Relaxed structures: P-31m Ta2N(11-2-1) on Fm-3m PbS(110)

2 cells of Ta2N(11-2-1) on 4 of PbS(110), with [1-21-3] along [1-1-2]; the film is strained by +1.5% and −3.6% in the plane and +1.0% along its normal. The learned potential PET-MAD placed the film on the substrate, for up to three pairs of terminations. DFT then relaxed up to 6 Å on each side of the interface, with the rest of the substrate held and the rest of the film rigid, and the same atoms of each slab alone.

The strained slab of P-31m Ta2N(11-2-1) alone (30 N and 60 Ta atoms), relaxed in r2SCAN+rVV10:
90
Lattice="4.2033 5.9444 0 -12.6099 5.9444 0 0 0 24" pbc="T T F"
N -2.922 1.66 6.747
N -9.227 4.632 6.747
N 1.987 4.634 6.7
N -4.318 7.606 6.7
Ta -1.098 0.572 6.901
Ta -7.403 3.544 6.901
Ta -1.843 3.468 6.88
Ta -8.148 6.441 6.88
Ta -2.554 6.583 6.858
Ta -8.859 9.556 6.858
Ta -4.728 2.693 7.143
Ta 0.899 2.758 7.125
Ta -11.033 5.665 7.143
Ta -5.406 5.73 7.125
Ta 0.268 5.721 7.171
Ta -6.037 8.694 7.171
N -1.567 5.211 8.063
N -7.872 8.183 8.063
Ta -2.724 1.669 9.074
Ta -9.029 4.641 9.074
Ta -3.392 4.668 9.05
Ta 2.172 4.676 9.062
Ta -9.697 7.64 9.05
Ta -4.133 7.648 9.062
N -4.494 2.817 9.24
N 1.11 2.766 9.24
N -5.195 5.738 9.24
N -10.799 5.789 9.24
Ta 0.034 0.912 9.485
Ta -6.271 3.884 9.485
Ta -0.665 3.87 9.451
Ta -6.97 6.843 9.451
Ta -1.345 6.85 9.451
Ta -7.65 9.822 9.451
N 2.442 6.331 10.441
N -3.863 9.304 10.441
Ta 1.388 2.847 11.392
Ta -4.22 2.861 11.411
Ta -10.525 5.833 11.411
Ta -4.917 5.82 11.392
Ta 0.658 5.804 11.421
Ta -5.647 8.776 11.421
N -0.407 3.931 11.59
N -6.712 6.903 11.59
N -1.109 6.927 11.602
N -7.414 9.899 11.602
Ta -1.491 2.06 11.788
Ta -7.796 5.033 11.788
Ta -2.184 5.04 11.789
Ta 3.412 5.037 11.793
Ta -8.489 8.012 11.789
Ta -2.893 8.009 11.793
N -3.983 4.527 12.768
N -10.288 7.499 12.768
Ta 0.539 1.029 13.782
Ta -5.766 4.001 13.782
Ta -0.189 3.991 13.76
Ta -6.494 6.963 13.76
Ta -0.892 6.981 13.765
Ta -7.197 9.953 13.765
N -1.249 2.112 13.971
N -7.554 5.085 13.971
N -2.647 8.076 13.971
N -8.952 11.048 13.971
Ta -3.019 3.22 14.121
Ta -9.324 6.192 14.121
Ta -3.705 6.172 14.134
Ta -10.01 9.145 14.134
Ta 1.879 6.18 14.181
Ta -4.426 9.152 14.181
N 0.03 5.624 15.078
N -6.275 8.596 15.078
Ta -1.812 5.114 16.009
Ta -8.117 8.086 16.009
Ta -1.074 2.188 16.135
Ta -7.379 5.16 16.135
Ta -2.497 8.097 16.171
Ta -8.802 11.069 16.171
Ta 0.284 7.323 16.309
Ta -6.021 10.296 16.309
N -2.876 3.25 16.424
Ta -4.657 4.328 16.423
Ta 0.984 4.283 16.355
N -9.181 6.222 16.424
Ta -10.962 7.3 16.423
Ta -5.321 7.255 16.355
N -3.566 6.188 16.481
N -9.871 9.16 16.481
N -0.09 0.837 17.255
N -6.395 3.809 17.255

The interface (30 N, 44 Pb, 44 S and 60 Ta atoms), relaxed in r2SCAN+rVV10:
178
Lattice="4.2033 5.9444 0 -12.6099 5.9444 0 0 0 48" pbc="T T F"
Pb 0.002 0.223 7.308
Pb -8.405 6.167 7.308
Pb -4.202 6.167 7.308
Pb 0.002 6.167 7.308
S -4.206 2.885 7.383
S -0.003 2.885 7.383
S -8.409 8.829 7.383
S -4.206 8.829 7.383
Pb -6.307 3.016 9.226
Pb -2.104 3.016 9.226
Pb 2.099 3.016 9.226
S -10.508 5.978 9.157
S -6.305 5.978 9.157
S -2.101 5.978 9.157
S 2.102 5.978 9.157
Pb -6.307 8.96 9.226
Pb -0.002 0.081 11.528
Pb -8.408 6.025 11.528
Pb -4.205 6.025 11.528
Pb -0.002 6.025 11.528
S -4.201 2.871 11.556
S 0.002 2.871 11.556
S -8.404 8.815 11.556
S -4.201 8.815 11.556
Pb -6.305 2.972 13.551
Pb -2.102 2.972 13.551
Pb 2.102 2.972 13.551
S -10.508 5.944 13.551
S -6.305 5.944 13.551
S -2.102 5.944 13.551
S 2.102 5.944 13.551
Pb -6.305 8.917 13.551
Pb 0 0 15.653
S -4.203 2.972 15.653
S 0 2.972 15.653
Pb -8.407 5.944 15.653
Pb -4.203 5.944 15.653
Pb 0 5.944 15.653
S -8.407 8.917 15.653
S -4.203 8.917 15.653
Pb -6.305 2.972 17.754
Pb -2.102 2.972 17.754
Pb 2.102 2.972 17.754
S -10.508 5.944 17.754
S -6.305 5.944 17.754
S -2.102 5.944 17.754
S 2.102 5.944 17.754
Pb -6.305 8.917 17.754
Pb 0 0 19.856
S -4.203 2.972 19.856
S 0 2.972 19.856
Pb -8.407 5.944 19.856
Pb -4.203 5.944 19.856
Pb 0 5.944 19.856
S -8.407 8.917 19.856
S -4.203 8.917 19.856
Pb -6.305 2.972 21.958
Pb -2.102 2.972 21.958
Pb 2.102 2.972 21.958
S -10.508 5.944 21.958
S -6.305 5.944 21.958
S -2.102 5.944 21.958
S 2.102 5.944 21.958
Pb -6.305 8.917 21.958
S -8.477 8.886 24.028
Pb -4.237 5.84 24.067
Pb 0.025 5.865 24.06
S -4.278 2.921 24.162
Pb -8.479 5.925 24.162
S -4.09 8.858 24.172
Pb -8.366 11.859 24.203
S 0.029 2.89 24.364
Pb -6.401 8.784 25.901
S -6.336 5.846 26.019
S -2.015 5.863 25.987
Pb -2.135 8.89 26.112
Pb -2.038 2.912 26.24
S -10.452 5.805 26.219
S 2.006 5.911 26.158
Pb -10.453 8.793 26.559
Pb -0.023 5.881 27.964
Pb -4.409 6.117 28.238
S -0.012 3.228 28.311
Pb -8.659 4.566 28.455
S -6.335 8.418 28.74
Pb -8.394 10.934 28.713
S -3.855 2.794 29.305
S -9.711 7.42 29.393
N 2.301 4.509 30.102
N -3.809 7.526 30.14
Ta 0.466 3.948 30.807
Ta -11.541 6.914 30.913
Ta -5.763 6.967 30.859
Ta -6.497 9.759 30.905
Ta -5.087 4.136 30.955
N -6.883 5.081 31.038
N -1.308 5.058 31
Ta -0.206 6.904 30.993
N -0.642 2.056 31.081
N -7.567 7.97 31.235
Ta -8.643 6.128 31.284
Ta 2.469 6.094 31.279
Ta -9.353 9.078 31.25
Ta -3.728 9.099 31.335
Ta -2.32 3.189 31.377
Ta -3.077 6.133 31.374
N -10.498 5.593 32.153
N -4.148 2.684 32.254
Ta -1.744 8.082 33.237
Ta -8.083 11.041 33.205
Ta -0.381 2.146 33.252
Ta -6.69 5.133 33.286
Ta -1.068 5.059 33.258
Ta -7.351 8.064 33.282
N 2.749 6.181 33.442
N -9.151 9.157 33.415
N -2.833 6.208 33.466
N -3.537 9.178 33.465
Ta -3.916 4.3 33.648
Ta 1.687 4.305 33.632
Ta -10.244 7.269 33.59
Ta 0.976 7.281 33.639
Ta -5.349 10.274 33.607
Ta -4.618 7.306 33.657
N -0.104 3.786 34.627
N -6.404 6.764 34.647
Ta -1.899 3.281 35.601
Ta -8.204 6.253 35.601
Ta -2.59 6.261 35.598
Ta 3.01 6.258 35.595
Ta -8.895 9.233 35.598
Ta -3.295 9.23 35.595
N -2.967 1.402 35.781
N -9.272 4.374 35.781
N -3.674 4.37 35.793
N -9.979 7.342 35.793
Ta -4.74 2.487 35.974
Ta 0.856 2.484 35.978
Ta -11.045 5.459 35.974
Ta -5.449 5.456 35.978
Ta 0.157 5.452 35.973
Ta -6.148 8.424 35.973
N -2.336 7.918 36.953
N -8.641 10.89 36.953
Ta -2.744 1.457 37.937
Ta -9.049 4.429 37.937
Ta -3.447 4.411 37.938
Ta 2.175 4.415 37.938
Ta -9.752 7.383 37.938
Ta -4.13 7.387 37.938
N 1.091 2.555 38.163
N -5.214 5.527 38.163
N 0.394 5.498 38.165
N -5.911 8.47 38.165
Ta 0.021 0.649 38.322
Ta -6.284 3.622 38.322
Ta -0.706 3.626 38.339
Ta -7.011 6.598 38.339
Ta -1.383 6.608 38.309
Ta -7.688 9.581 38.309
N -2.524 3.08 39.295
N -8.829 6.052 39.295
Ta -4.383 2.562 40.196
Ta -10.688 5.535 40.196
Ta 1.29 2.54 40.272
Ta -5.016 5.513 40.272
Ta 0.602 5.621 40.252
Ta -5.703 8.593 40.252
Ta 3.306 4.746 40.485
Ta -2.999 7.718 40.485
N 0.159 0.674 40.642
Ta -1.592 1.736 40.607
N -6.146 3.646 40.642
Ta -7.897 4.708 40.607
Ta -2.291 4.772 40.568
N -1.231 6.614 40.595
Ta -8.596 7.744 40.568
N -7.536 9.586 40.595

The strained slab of P-31m Ta2N(11-2-1) alone (30 N and 60 Ta atoms), relaxed in r2SCAN+rVV10:
90
Lattice="4.2033 5.9444 0 -12.6099 5.9444 0 0 0 24" pbc="T T F"
N 2.25 4.395 6.721
N -4.055 7.367 6.721
N -0.617 1.996 7.519
N -6.922 4.968 7.519
Ta 0.503 3.885 7.587
N -1.317 4.952 7.568
Ta -5.802 6.857 7.587
N -7.622 7.925 7.568
Ta -5.137 3.975 7.721
Ta -11.442 6.947 7.721
Ta 2.526 6.03 7.84
Ta -0.22 6.772 7.763
Ta -3.779 9.002 7.84
Ta -6.525 9.745 7.763
Ta -3.108 6.026 7.859
Ta -9.413 8.998 7.859
Ta -2.33 3.08 7.976
Ta -8.635 6.053 7.976
N -4.148 2.581 8.904
N -10.453 5.553 8.904
Ta -0.434 2.053 9.871
Ta -6.739 5.025 9.871
Ta -1.124 4.97 9.883
Ta -7.429 7.942 9.883
Ta -1.786 7.98 9.853
Ta -8.091 10.953 9.853
N -2.884 6.12 10.024
N 2.729 6.08 10.028
N -9.189 9.092 10.024
N -3.576 9.052 10.028
Ta 1.648 4.228 10.222
Ta -4.657 7.201 10.222
Ta -3.919 4.224 10.254
Ta -10.224 7.196 10.254
Ta 0.98 7.198 10.252
Ta -5.325 10.17 10.252
N -0.126 3.701 11.24
N -6.431 6.673 11.24
Ta -1.915 3.195 12.213
Ta -8.22 6.167 12.213
Ta -2.606 6.175 12.211
Ta 2.994 6.172 12.207
Ta -8.911 9.147 12.211
Ta -3.311 9.144 12.207
N -3.69 4.284 12.405
N -9.995 7.256 12.405
N 1.221 7.26 12.393
N -5.084 10.233 12.393
Ta -4.756 2.401 12.586
Ta 0.84 2.398 12.59
Ta -11.061 5.373 12.586
Ta -5.465 5.37 12.59
Ta 0.141 5.366 12.585
Ta -6.164 8.338 12.585
N -2.352 7.832 13.566
N -8.657 10.805 13.566
Ta -2.76 1.371 14.549
Ta -9.065 4.343 14.549
Ta -3.463 4.325 14.55
Ta 2.159 4.329 14.55
Ta -9.768 7.297 14.55
Ta -4.146 7.301 14.55
N 1.075 2.469 14.776
N -5.23 5.441 14.776
N 0.378 5.412 14.777
N -5.927 8.384 14.777
Ta 0.005 0.564 14.934
Ta -6.3 3.536 14.934
Ta -1.399 6.522 14.921
Ta -7.704 9.495 14.921
Ta -0.722 3.54 14.951
Ta -7.027 6.513 14.951
N -2.54 2.994 15.907
N -8.845 5.966 15.907
Ta -4.399 2.477 16.809
Ta -10.704 5.449 16.809
Ta 1.274 2.454 16.884
Ta -5.031 5.427 16.884
Ta 0.586 5.535 16.865
Ta -5.719 8.507 16.865
Ta 3.29 4.66 17.097
Ta -3.015 7.632 17.097
Ta -1.608 1.65 17.219
Ta -7.913 4.622 17.219
Ta -2.306 4.686 17.18
N -1.247 6.528 17.207
Ta -8.611 7.658 17.18
N -7.552 9.5 17.207
N 0.143 0.588 17.254
N -6.162 3.56 17.254
